Relaxed point defects in TeS2Se2Mg5 (I-4m2)

Each is one defect in a periodic cell, named by the atoms that it adds and removes. Nearby atoms may have rearranged, and its site needn't be the most stable one. Unless it was free, the lattice is the bulk crystal's, which may come from another functional.

Se in place of one Mg atom (Mg44S18Se19Te9, charge -2), loosely relaxed in r2SCAN+rVV10:
90
Lattice="12.5968 0 0 0 12.5968 0 6.2984 6.2984 14.6655" pbc="T T T"
Te 0.033 8.399 0.047
Te 4.223 8.395 0.007
Te 8.437 8.391 0.015
Mg 8.003 2.094 1.429
Mg 4.008 2.097 1.707
Mg 8.463 6.246 1.747
Mg 12.626 6.15 1.656
Mg 4.213 6.261 1.743
Mg 4.212 10.53 1.743
Mg 8.463 10.537 1.747
Mg 12.626 10.646 1.657
S 6.115 2.096 3.018
Se 11.913 2.099 3.011
S 6.336 6.281 3.05
S 6.336 10.509 3.049
S 2.117 6.281 3.066
S 10.551 6.259 3.068
S 2.117 10.512 3.067
S 10.551 10.532 3.068
S 2.134 2.097 3.202
S 9.551 2.098 3.239
Mg 10.63 4.072 4.318
Mg 2.106 8.397 4.344
Mg 10.552 8.395 4.332
Mg 10.63 12.72 4.318
Mg 2.081 4.183 4.415
Mg 6.349 4.169 4.37
Mg 6.337 8.395 4.354
Mg 2.081 12.61 4.417
Mg 6.348 12.62 4.372
Se 4.225 8.398 5.826
Se 8.44 8.397 5.827
Se 4.24 4.228 5.856
Se 8.449 4.243 5.859
Se 12.625 8.397 5.862
Se 8.448 12.55 5.86
Se 4.24 12.566 5.858
Se 12.635 4.275 5.981
Se 12.634 12.52 5.982
Mg 4.233 6.308 7.326
Mg 8.419 6.307 7.324
Mg 4.231 10.486 7.328
Mg 8.419 10.486 7.325
Mg 4.23 14.697 7.282
Mg 8.422 14.695 7.253
Mg 12.639 14.696 7.31
Mg 12.628 6.347 7.399
Mg 12.627 10.447 7.398
Se 6.325 6.311 8.812
Se 10.503 6.316 8.831
Se 14.748 6.318 8.839
Se 6.325 10.482 8.812
Se 10.503 10.476 8.832
Se 14.747 10.474 8.84
Se 6.331 14.696 8.759
Se 10.511 14.696 8.752
Se 14.744 14.696 8.786
Mg 6.325 12.613 10.249
Mg 10.502 12.621 10.232
Mg 10.502 16.77 10.233
Mg 6.329 8.396 10.302
Mg 10.485 8.396 10.307
Mg 14.749 8.396 10.326
Mg 14.733 12.607 10.26
Mg 6.325 16.779 10.251
Mg 14.735 16.783 10.262
S 8.425 12.631 11.549
S 12.605 12.634 11.534
S 12.606 16.755 11.535
S 8.416 8.397 11.592
S 12.608 8.395 11.565
S 16.836 8.395 11.588
S 16.827 12.626 11.558
S 8.426 16.76 11.551
S 16.828 16.767 11.562
Mg 12.579 6.262 12.841
Mg 12.579 10.529 12.841
Mg 8.328 6.26 12.908
Mg 16.941 6.278 12.912
Mg 8.327 10.535 12.907
Mg 16.938 10.517 12.906
Mg 8.398 14.695 12.924
Mg 12.627 14.694 12.924
Mg 16.855 14.695 12.929
Te 14.706 10.559 14.518
Te 14.706 18.821 14.518
Te 10.501 6.293 14.605
Te 10.501 10.497 14.606
Te 6.339 6.475 14.659
Te 6.334 10.326 14.655

Se in place of one Mg atom (Mg44S18Se19Te9, charge -1, atomic moments summing to 0.6 μB), loosely relaxed in r2SCAN+rVV10:
90
Lattice="12.5968 0 0 0 12.5968 0 6.2984 6.2984 14.6655" pbc="T T T"
Te 12.595 8.464 0.022
Te 12.599 0.184 0.123
Mg 4.337 2.101 1.597
Mg 8.322 2.093 1.62
Mg 12.594 6.204 1.612
Mg 4.191 6.274 1.715
Mg 8.403 6.271 1.719
Mg 4.185 10.509 1.759
Mg 8.408 10.504 1.762
Mg 12.594 10.606 1.751
Se 12.653 1.818 2.802
S 6.319 2.1 3.048
S 2.084 6.281 3.019
S 6.296 6.293 3.04
S 10.51 6.272 3.022
S 2.092 10.494 3.082
S 6.296 10.501 3.065
S 10.501 10.486 3.087
S 10.16 2.031 3.196
S 2.517 2.057 3.196
Mg 2.117 4.19 4.335
Mg 10.494 4.175 4.337
Mg 2.077 8.37 4.347
Mg 10.513 8.361 4.35
Mg 6.304 4.198 4.365
Mg 6.295 8.39 4.366
Mg 2.027 12.59 4.405
Mg 6.294 12.603 4.39
Mg 10.543 12.565 4.433
Se 4.213 4.228 5.847
Se 8.396 4.222 5.845
Se 12.604 4.17 5.821
Se 4.186 8.392 5.828
Se 8.403 8.388 5.83
Se 12.594 8.366 5.855
Se 4.195 12.562 5.869
Se 8.384 12.559 5.882
Se 12.594 12.532 5.993
Mg 4.207 6.307 7.323
Mg 8.393 6.301 7.324
Mg 12.599 6.257 7.315
Mg 4.205 10.481 7.332
Mg 8.388 10.473 7.34
Mg 4.201 14.696 7.281
Mg 8.394 14.697 7.289
Mg 12.598 14.699 7.343
Mg 12.598 10.422 7.4
Se 6.3 6.319 8.805
Se 10.498 6.294 8.796
Se 14.699 6.295 8.796
Se 6.295 10.5 8.821
Se 10.477 10.474 8.837
Se 14.717 10.475 8.835
Se 6.295 14.726 8.77
Se 10.479 14.723 8.79
Se 14.717 14.724 8.788
Mg 6.298 12.635 10.249
Mg 10.487 12.618 10.246
Mg 14.707 12.62 10.242
Mg 6.298 8.408 10.291
Mg 10.482 8.375 10.292
Mg 14.715 8.377 10.29
Mg 6.298 16.809 10.262
Mg 10.467 16.805 10.281
Mg 14.727 16.805 10.278
S 12.599 12.626 11.536
S 12.599 16.772 11.547
S 8.394 8.411 11.581
S 12.599 8.384 11.568
S 16.799 8.412 11.582
S 8.397 12.663 11.552
S 16.794 12.664 11.551
S 8.373 16.837 11.606
S 16.819 16.838 11.606
Mg 12.601 10.519 12.843
Mg 12.601 6.27 12.859
Mg 8.322 10.558 12.878
Mg 16.872 10.56 12.879
Mg 8.377 14.729 12.921
Mg 12.597 14.695 12.905
Mg 16.814 14.73 12.919
Mg 8.332 6.351 12.952
Mg 16.863 6.351 12.952
Te 6.299 10.401 14.603
Te 10.5 10.524 14.57
Te 14.698 10.517 14.579
Te 14.688 18.848 14.609
Te 10.511 18.851 14.602
Te 10.497 14.703 14.66
Te 14.695 14.698 14.661

Te in place of one Mg atom (Mg44S18Se18Te10, charge +1, atomic moments summing to 0.6 μB), loosely relaxed in r2SCAN+rVV10:
90
Lattice="12.5968 0 0 0 12.5968 0 6.2984 6.2984 14.6655" pbc="T T T"
Mg 4.363 2.072 1.646
Mg 8.241 2.073 1.645
Mg 4.219 10.483 1.738
Mg 8.384 10.483 1.74
Mg 4.216 6.304 1.751
Mg 8.386 6.306 1.753
Mg 12.599 6.392 1.843
Mg 12.6 10.512 1.798
Te 12.601 2.521 2.118
S 6.302 2.09 3.112
S 2.119 6.295 3.081
S 6.3 6.292 3.078
S 10.483 6.296 3.083
S 2.121 10.482 3.065
S 6.3 10.49 3.072
S 10.482 10.483 3.065
S 2.43 2.1 3.166
S 10.176 2.103 3.164
Mg 2.154 4.236 4.444
Mg 6.302 4.206 4.406
Mg 10.45 4.237 4.445
Mg 2.117 8.397 4.404
Mg 6.301 8.395 4.393
Mg 10.483 8.399 4.406
Mg 2.157 12.535 4.414
Mg 10.444 12.537 4.412
Mg 6.302 12.573 4.401
Se 12.601 4.174 5.836
Se 12.598 8.396 5.844
Se 12.598 12.615 5.793
Se 4.232 4.209 5.902
Se 8.371 4.209 5.902
Se 4.208 8.397 5.863
Se 8.392 8.397 5.866
Se 4.224 12.581 5.886
Se 8.379 12.582 5.887
Mg 12.599 6.286 7.314
Mg 4.206 10.482 7.348
Mg 8.395 10.484 7.349
Mg 12.598 10.512 7.304
Mg 4.21 14.69 7.343
Mg 8.392 14.69 7.344
Mg 12.6 14.682 7.332
Mg 4.21 6.311 7.352
Mg 8.391 6.31 7.353
Se 6.3 6.287 8.824
Se 10.508 6.285 8.794
Se 14.691 6.284 8.793
Se 6.3 10.485 8.821
Se 10.509 10.495 8.796
Se 14.688 10.495 8.796
Se 6.301 14.678 8.819
Se 10.499 14.681 8.798
Se 14.701 14.681 8.798
Mg 10.523 8.385 10.242
Mg 14.673 8.385 10.241
Mg 6.3 8.385 10.26
Mg 6.299 12.584 10.271
Mg 10.498 12.591 10.264
Mg 14.696 12.59 10.264
Mg 6.301 16.777 10.27
Mg 10.5 16.782 10.256
Mg 14.698 16.782 10.256
S 8.409 8.371 11.557
S 12.598 8.396 11.581
S 16.786 8.371 11.556
S 8.392 12.579 11.597
S 12.597 12.598 11.572
S 16.803 12.579 11.596
S 8.401 16.774 11.579
S 12.6 16.774 11.559
S 16.798 16.775 11.579
Mg 8.491 10.451 12.825
Mg 16.698 10.451 12.824
Mg 8.429 6.279 12.87
Mg 12.602 6.274 12.859
Mg 16.773 6.28 12.87
Mg 12.596 10.505 12.876
Mg 8.411 14.688 12.911
Mg 12.598 14.692 12.895
Mg 16.786 14.689 12.911
Te 6.305 6.304 14.646
Te 10.499 10.506 14.646
Te 14.689 10.509 14.649
Te 6.296 10.643 14.594
Te 10.512 18.856 14.621
Te 14.69 18.856 14.625
Te 6.3 14.73 14.664
Te 10.505 14.683 14.656
Te 14.691 14.685 14.657

Mg in place of one S atom (Mg46S17Se18Te9, charge +2), relaxed in r2SCAN+rVV10:
90
Lattice="12.5968 0 0 0 12.5968 0 6.2984 6.2984 14.6655" pbc="T T T"
Mg 4.132 2.12 1.747
Mg 8.468 2.121 1.748
Mg 12.598 2.103 1.696
Mg 12.596 6.3 1.727
Mg 4.123 10.472 1.745
Mg 8.466 10.471 1.745
Mg 12.594 10.49 1.697
Mg 4.204 6.297 1.847
Mg 8.389 6.302 1.849
S 6.3 2.106 2.947
S 6.295 10.487 2.941
S 2.085 2.091 3.032
S 10.514 2.091 3.032
S 2.081 10.502 3.034
S 10.51 10.502 3.032
S 2.091 6.297 3.063
S 6.296 6.298 3.114
S 10.504 6.297 3.063
Mg 6.298 12.594 4.309
Mg 2.094 4.192 4.386
Mg 6.297 4.164 4.408
Mg 10.504 4.192 4.387
Mg 2.092 8.401 4.389
Mg 6.298 8.432 4.408
Mg 10.502 8.401 4.388
Mg 2.093 12.596 4.375
Mg 10.501 12.595 4.375
Se 4.188 4.171 5.85
Se 8.408 4.172 5.848
Se 12.597 4.193 5.845
Se 12.595 8.402 5.847
Se 4.219 12.595 5.782
Se 8.376 12.595 5.782
Se 12.595 12.596 5.813
Se 4.189 8.421 5.85
Se 8.407 8.422 5.85
Mg 4.197 6.296 7.311
Mg 8.403 6.297 7.311
Mg 12.598 6.297 7.317
Mg 4.197 10.538 7.325
Mg 8.402 10.539 7.325
Mg 12.597 10.511 7.308
Mg 4.194 14.651 7.326
Mg 8.403 14.652 7.325
Mg 12.597 14.681 7.308
Se 6.299 6.296 8.784
Se 10.507 6.295 8.821
Se 14.689 6.294 8.821
Se 6.299 10.506 8.792
Se 10.512 10.573 8.792
Se 14.683 10.571 8.791
Se 10.513 14.618 8.794
Se 14.68 14.617 8.794
Se 6.299 14.682 8.792
Mg 6.299 8.402 10.232
Mg 10.441 8.466 10.189
Mg 14.754 8.465 10.19
Mg 10.441 16.724 10.193
Mg 14.75 16.723 10.195
Mg 6.296 16.787 10.232
Mg 6.298 12.594 10.264
Mg 10.656 12.595 10.392
Mg 14.538 12.592 10.392
S 12.597 8.525 11.471
S 12.595 16.667 11.475
S 8.398 8.406 11.563
S 16.796 8.407 11.564
S 8.435 12.596 11.561
S 16.759 12.595 11.563
S 8.395 16.784 11.563
S 16.795 16.785 11.565
Mg 12.595 6.298 12.199
Mg 8.373 6.296 12.828
Mg 16.817 6.298 12.83
Mg 8.389 10.506 12.848
Mg 16.812 10.506 12.852
Mg 8.383 14.685 12.85
Mg 16.803 14.685 12.851
Mg 12.596 12.593 13.092
Mg 12.602 8.816 13.879
Mg 12.588 16.384 13.888
Te 10.661 6.298 14.451
Te 14.526 6.297 14.45
Te 6.297 6.296 14.618
Te 6.304 10.507 14.627
Te 10.571 10.558 14.588
Te 14.627 10.562 14.589
Te 10.562 14.628 14.59
Te 14.617 14.633 14.585
Te 6.295 14.687 14.625

Mg in place of one S atom (Mg46S17Se18Te9, charge +4), loosely relaxed in r2SCAN+rVV10:
90
Lattice="12.5968 0 0 0 12.5968 0 6.2984 6.2984 14.6655" pbc="T T T"
Te 0.009 4.205 0.007
Te 0.002 8.394 0.005
Mg 6.305 6.291 0.08
Mg 12.601 2.085 1.725
Mg 12.601 6.301 1.74
Mg 12.595 10.512 1.724
Mg 4.105 2.071 1.755
Mg 8.498 2.061 1.771
Mg 4.108 10.517 1.757
Mg 8.487 10.519 1.77
Mg 3.937 6.287 1.912
Mg 8.66 6.283 1.934
S 6.296 6.293 2.787
S 6.297 2.083 2.892
S 6.295 10.502 2.904
S 2.081 2.091 3.058
S 10.527 2.086 3.064
S 2.079 10.507 3.053
S 10.52 10.505 3.061
S 1.97 6.3 3.189
S 10.639 6.296 3.193
Mg 6.297 4.19 4.25
Mg 6.294 8.395 4.255
Mg 6.291 12.593 4.279
Mg 2.059 4.163 4.436
Mg 10.547 4.158 4.439
Mg 2.057 8.439 4.434
Mg 10.542 8.435 4.438
Mg 2.098 12.596 4.377
Mg 10.501 12.593 4.385
Se 4.239 4.252 5.756
Se 8.361 4.257 5.751
Se 4.234 8.348 5.757
Se 8.359 8.34 5.755
Se 4.23 12.597 5.77
Se 8.358 12.595 5.763
Se 12.6 12.597 5.808
Se 12.602 4.201 5.927
Se 12.598 8.4 5.924
Mg 4.27 10.458 7.188
Mg 8.316 10.452 7.179
Mg 4.27 14.737 7.186
Mg 8.312 14.74 7.173
Mg 4.202 6.3 7.332
Mg 8.411 6.298 7.339
Mg 12.597 10.538 7.279
Mg 12.597 14.657 7.277
Mg 12.604 6.302 7.391
Se 10.442 10.494 8.666
Se 14.744 10.482 8.678
Se 10.438 14.709 8.657
Se 14.744 14.706 8.676
Se 6.305 6.298 8.8
Se 6.296 10.513 8.765
Se 6.296 14.679 8.764
Se 10.523 6.303 8.924
Se 14.69 6.298 8.907
Mg 9.879 12.604 9.824
Mg 15.279 12.594 9.844
Mg 6.298 8.413 10.232
Mg 10.417 8.513 10.239
Mg 14.777 8.49 10.245
Mg 6.287 12.596 10.248
Mg 10.41 16.689 10.231
Mg 14.775 16.702 10.238
Mg 6.296 16.781 10.231
S 12.597 8.619 11.49
S 12.592 16.57 11.479
S 8.381 8.431 11.582
S 16.815 8.422 11.586
S 8.331 12.601 11.623
S 16.845 12.594 11.63
S 8.379 16.772 11.582
S 16.811 16.768 11.583
Mg 12.542 6.296 11.804
Mg 8.351 6.305 12.826
Mg 16.834 6.296 12.834
Mg 8.371 10.488 12.892
Mg 16.83 10.478 12.9
Mg 8.364 14.715 12.891
Mg 16.827 14.711 12.895
Mg 12.608 8.653 13.938
Mg 12.607 16.503 13.919
Te 10.672 6.294 14.399
Te 14.515 6.291 14.415
Te 6.298 6.298 14.631
Te 10.57 10.547 14.625
Te 14.639 10.542 14.646
Te 10.56 14.634 14.626
Te 14.639 14.628 14.646

Mg in place of one S atom (Mg46S17Se18Te9, charge -2), relaxed in r2SCAN+rVV10:
90
Lattice="12.5968 0 0 0 12.5968 0 6.2984 6.2984 14.6655" pbc="T T T"
Te 8.448 4.147 0.134
Te 4.131 12.605 0.051
Te 8.381 12.596 0.073
Te 8.656 8.477 0.302
Mg 12.599 2.093 1.74
Mg 4.186 2.189 1.71
Mg 4.225 6.317 1.679
Mg 12.619 6.308 1.668
Mg 12.614 10.453 1.706
Mg 8.434 6.262 1.835
Mg 4.205 10.461 1.779
Mg 8.429 2.083 1.853
Mg 8.463 10.58 1.939
S 2.122 6.293 3.018
S 2.1 2.113 3.064
S 6.262 2.096 3.08
S 10.55 2.073 3.136
S 6.276 6.28 3.079
S 10.584 6.279 3.106
S 2.092 10.495 3.073
S 6.288 10.535 3.122
S 10.604 10.534 3.171
Mg 6.252 8.393 4.35
Mg 2.087 4.218 4.364
Mg 6.252 4.192 4.375
Mg 10.539 4.189 4.415
Mg 2.084 8.376 4.356
Mg 10.535 8.388 4.404
Mg 2.08 12.603 4.37
Mg 6.23 12.622 4.416
Mg 10.552 12.609 4.482
Se 8.371 4.215 5.797
Se 4.165 8.402 5.837
Se 8.37 8.357 5.787
Se 8.359 12.596 5.823
Se 4.167 4.184 5.853
Se 12.627 4.189 5.886
Se 12.622 8.401 5.894
Se 4.143 12.596 5.871
Se 12.639 12.598 5.908
Mg 4.222 6.298 7.303
Mg 8.39 6.286 7.317
Mg 8.293 10.459 7.255
Mg 8.303 14.718 7.273
Mg 12.612 6.292 7.362
Mg 4.011 10.491 7.356
Mg 12.598 10.506 7.412
Mg 4.038 14.689 7.365
Mg 12.599 14.687 7.393
Se 6.182 10.441 8.718
Se 10.375 10.469 8.709
Se 6.198 14.704 8.749
Se 10.396 14.688 8.686
Se 6.302 6.276 8.814
Se 10.477 6.251 8.78
Se 14.751 6.296 8.777
Se 14.619 10.625 8.945
Se 14.622 14.603 8.917
Mg 10.475 8.396 10.224
Mg 14.701 8.425 10.225
Mg 5.955 12.559 10.163
Mg 10.089 12.582 10.226
Mg 6.27 8.401 10.278
Mg 10.528 16.705 10.275
Mg 6.298 16.754 10.3
Mg 14.713 16.77 10.252
Mg 14.266 12.724 10.998
S 12.586 8.226 11.482
S 7.951 12.495 11.476
S 12.626 17.055 11.526
S 8.39 8.362 11.562
S 16.775 8.397 11.608
S 8.425 16.743 11.571
S 16.798 16.784 11.623
S 16.692 12.599 11.694
Mg 11.663 12.81 12.452
Mg 12.938 10.346 12.604
Mg 8.726 14.508 12.719
Mg 8.471 10.517 12.821
Mg 13.198 15.057 12.808
Mg 8.388 6.251 12.878
Mg 16.749 6.295 12.919
Mg 12.56 6.355 13
Mg 16.781 10.509 12.962
Mg 16.868 14.672 12.989
Te 10.659 10.537 14.523
Te 6.38 10.462 14.643
Te 6.557 14.692 14.577
Te 10.801 14.733 14.618
Te 18.869 18.881 14.649

Mg in place of one S atom (Mg46S17Se18Te9, charge +3, atomic moments summing to 0.2 μB), relaxed in r2SCAN+rVV10:
90
Lattice="12.5968 0 0 0 12.5968 0 6.2984 6.2984 14.6655" pbc="T T T"
Mg 12.597 2.092 1.714
Mg 12.597 6.298 1.743
Mg 12.595 10.503 1.713
Mg 4.13 2.104 1.76
Mg 8.467 2.104 1.76
Mg 4.128 10.49 1.758
Mg 8.465 10.491 1.759
Mg 4.157 6.297 1.885
Mg 8.44 6.298 1.885
S 6.299 2.102 2.936
S 6.297 10.49 2.935
S 2.087 2.091 3.037
S 10.51 2.092 3.037
S 2.085 10.502 3.037
S 10.508 10.503 3.037
S 2.068 6.297 3.088
S 6.298 6.297 3.062
S 10.529 6.297 3.088
Mg 6.298 12.595 4.301
Mg 2.083 4.187 4.395
Mg 6.297 4.177 4.376
Mg 10.513 4.187 4.396
Mg 2.083 8.407 4.395
Mg 6.297 8.416 4.377
Mg 10.512 8.408 4.395
Mg 2.1 12.595 4.37
Mg 10.493 12.596 4.369
Se 4.197 4.196 5.824
Se 8.398 4.196 5.823
Se 4.198 8.398 5.824
Se 8.397 8.399 5.823
Se 4.223 12.595 5.777
Se 8.371 12.594 5.777
Se 12.594 12.594 5.798
Se 12.596 4.195 5.861
Se 12.595 8.4 5.86
Mg 4.198 6.297 7.316
Mg 8.401 6.297 7.315
Mg 12.598 6.297 7.333
Mg 4.228 10.509 7.271
Mg 8.372 10.509 7.272
Mg 12.597 10.519 7.279
Mg 4.226 14.68 7.271
Mg 8.371 14.681 7.27
Mg 12.596 14.67 7.278
Se 10.493 10.527 8.749
Se 14.702 10.525 8.748
Se 10.492 14.662 8.749
Se 14.7 14.663 8.749
Se 6.3 6.296 8.788
Se 10.506 6.296 8.837
Se 14.689 6.295 8.837
Se 6.299 10.505 8.78
Se 6.299 14.684 8.779
Mg 6.298 8.403 10.228
Mg 10.435 8.457 10.212
Mg 14.758 8.456 10.212
Mg 6.299 12.595 10.237
Mg 10.283 12.595 10.16
Mg 14.912 12.594 10.157
Mg 10.434 16.733 10.212
Mg 14.758 16.733 10.214
Mg 6.298 16.787 10.228
S 12.597 8.55 11.482
S 12.595 16.642 11.482
S 8.391 8.41 11.569
S 16.802 8.41 11.571
S 8.361 12.595 11.616
S 16.832 12.596 11.616
S 8.39 16.781 11.57
S 16.802 16.782 11.571
Mg 12.598 6.298 12.134
Mg 8.367 6.297 12.83
Mg 16.825 6.298 12.834
Mg 8.365 10.479 12.879
Mg 16.829 10.48 12.88
Mg 8.363 14.71 12.878
Mg 16.826 14.711 12.879
Mg 12.595 12.595 13.591
Mg 12.596 8.767 13.903
Mg 12.592 16.424 13.903
Te 10.669 6.299 14.44
Te 14.518 6.299 14.441
Te 6.299 6.297 14.622
Te 10.569 10.566 14.592
Te 14.622 10.566 14.591
Te 10.567 14.623 14.591
Te 14.619 14.625 14.592
Te 6.299 10.501 14.66
Te 6.296 14.69 14.659

Mg in place of one S atom (Mg46S17Se18Te9, charge -1, atomic moments summing to 0.3 μB), relaxed in r2SCAN+rVV10:
90
Lattice="12.5968 0 0 0 12.5968 0 6.2984 6.2984 14.6655" pbc="T T T"
Te 4.149 0.022 0.015
Te 8.477 4.162 0.115
Te 8.375 12.592 0.052
Te 8.69 8.475 0.274
Mg 12.597 2.084 1.747
Mg 4.195 2.173 1.71
Mg 4.23 6.324 1.669
Mg 12.621 6.304 1.694
Mg 4.22 10.49 1.743
Mg 12.619 10.464 1.725
Mg 8.42 2.075 1.836
Mg 8.428 6.278 1.838
Mg 8.456 10.581 1.922
S 2.141 6.301 3.017
S 2.11 2.112 3.054
S 6.265 2.099 3.076
S 10.535 2.077 3.126
S 6.27 6.294 3.071
S 10.573 6.282 3.107
S 2.123 10.486 3.058
S 6.281 10.523 3.11
S 10.59 10.531 3.162
Mg 2.095 4.217 4.361
Mg 6.252 4.197 4.378
Mg 10.535 4.188 4.417
Mg 2.091 8.38 4.367
Mg 6.253 8.398 4.377
Mg 10.536 8.392 4.411
Mg 2.09 12.599 4.363
Mg 6.228 12.617 4.418
Mg 10.542 12.609 4.475
Se 8.372 4.215 5.799
Se 8.375 8.354 5.797
Se 8.358 12.596 5.827
Se 4.166 4.183 5.855
Se 12.63 4.185 5.88
Se 4.161 8.417 5.861
Se 12.627 8.412 5.895
Se 4.138 12.596 5.881
Se 12.641 12.599 5.898
Mg 4.226 6.297 7.303
Mg 8.393 6.282 7.322
Mg 12.613 6.293 7.346
Mg 8.286 10.459 7.256
Mg 8.306 14.719 7.277
Mg 4.009 10.506 7.384
Mg 12.589 10.515 7.411
Mg 4.047 14.692 7.368
Mg 12.59 14.685 7.389
Se 6.182 10.441 8.732
Se 10.374 10.46 8.707
Se 10.398 14.682 8.711
Se 6.302 6.271 8.813
Se 10.489 6.258 8.78
Se 14.746 6.305 8.77
Se 6.201 14.703 8.752
Se 14.618 14.618 8.926
Se 14.597 10.646 8.986
Mg 10.467 8.393 10.22
Mg 14.715 8.417 10.221
Mg 5.953 12.564 10.155
Mg 10.053 12.56 10.198
Mg 14.726 16.797 10.239
Mg 6.27 8.391 10.271
Mg 10.521 16.727 10.258
Mg 6.295 16.754 10.289
Mg 14.301 12.74 10.914
S 12.596 8.257 11.486
S 7.942 12.515 11.486
S 12.635 16.979 11.533
S 8.387 8.361 11.562
S 16.778 8.396 11.61
S 8.423 16.747 11.566
S 16.797 16.775 11.624
S 16.685 12.596 11.694
Mg 11.607 12.777 12.463
Mg 8.643 14.536 12.734
Mg 12.901 10.285 12.751
Mg 8.445 10.514 12.806
Mg 8.376 6.252 12.879
Mg 16.76 6.29 12.923
Mg 13.196 15.033 12.887
Mg 12.573 6.334 12.964
Mg 16.833 10.501 12.96
Mg 16.923 14.671 12.985
Te 10.638 10.541 14.512
Te 6.557 14.693 14.613
Te 10.785 14.73 14.555
Te 6.394 10.464 14.66
Te 18.873 18.876 14.655

Mg in place of one Se atom (Mg46S18Se17Te9, charge +4), relaxed in r2SCAN+rVV10:
90
Lattice="12.5968 0 0 0 12.5968 0 6.2984 6.2984 14.6655" pbc="T T T"
Te 12.594 4.206 0.121
Te 12.597 8.397 0.095
Mg 4.27 2.13 1.581
Mg 8.342 2.129 1.586
Mg 4.264 10.466 1.583
Mg 8.346 10.468 1.587
Mg 12.604 2.065 1.736
Mg 4.212 6.305 1.694
Mg 8.391 6.303 1.697
Mg 12.602 10.524 1.734
Mg 12.599 6.31 1.83
S 2.159 2.11 2.976
S 6.304 2.096 3.004
S 10.452 2.108 2.981
S 6.3 6.3 3.03
S 2.153 10.481 2.98
S 6.304 10.504 2.997
S 10.456 10.481 2.985
S 2.133 6.309 3.089
S 10.47 6.308 3.092
Mg 2.541 12.594 4.005
Mg 10.068 12.593 4.013
Mg 2.174 4.185 4.332
Mg 6.302 4.196 4.332
Mg 10.432 4.184 4.336
Mg 6.301 8.408 4.327
Mg 6.303 12.595 4.309
Mg 2.151 8.421 4.365
Mg 10.451 8.42 4.368
Se 12.602 4.054 5.775
Se 4.21 4.189 5.84
Se 8.393 4.187 5.844
Se 4.214 8.421 5.837
Se 8.387 8.42 5.84
Se 12.599 8.566 5.841
Se 4.215 12.597 5.835
Se 8.388 12.596 5.84
Mg 12.603 6.293 6.924
Mg 4.234 6.309 7.253
Mg 8.37 6.307 7.256
Mg 4.221 10.499 7.269
Mg 8.375 10.497 7.273
Mg 4.224 14.699 7.261
Mg 8.371 14.697 7.266
Mg 12.595 15.87 8.155
Mg 12.595 9.15 8.319
Se 10.578 6.323 8.659
Se 14.624 6.324 8.658
Se 6.301 6.304 8.756
Se 6.297 10.51 8.767
Se 10.552 10.643 8.815
Se 14.64 10.643 8.809
Mg 12.593 12.546 8.842
Se 10.546 14.521 8.809
Se 14.646 14.523 8.804
Se 6.296 14.688 8.761
Mg 6.298 8.397 10.2
Mg 6.297 12.601 10.215
Mg 6.299 16.805 10.194
Mg 14.858 16.836 10.248
Mg 10.295 8.366 10.284
Mg 14.897 8.368 10.28
Mg 10.337 16.837 10.253
Mg 10.226 12.58 10.583
Mg 14.965 12.58 10.573
S 12.596 8.431 11.224
S 12.598 16.768 11.255
S 12.597 12.595 11.396
S 8.315 8.402 11.595
S 16.875 8.404 11.594
S 8.339 16.799 11.562
S 16.854 16.799 11.561
S 8.203 12.599 11.732
S 16.984 12.601 11.73
Mg 12.597 6.294 12.673
Mg 12.596 10.422 12.772
Mg 12.599 14.773 12.775
Mg 8.353 6.292 12.908
Mg 16.834 6.293 12.905
Mg 8.297 10.457 12.987
Mg 16.89 10.46 12.986
Mg 8.309 14.753 12.968
Mg 16.882 14.754 12.969
Te 10.553 6.299 14.502
Te 14.639 6.3 14.505
Te 10.528 10.534 14.527
Te 14.663 10.534 14.528
Te 10.528 14.662 14.522
Te 14.667 14.662 14.529
Te 18.891 6.296 14.662
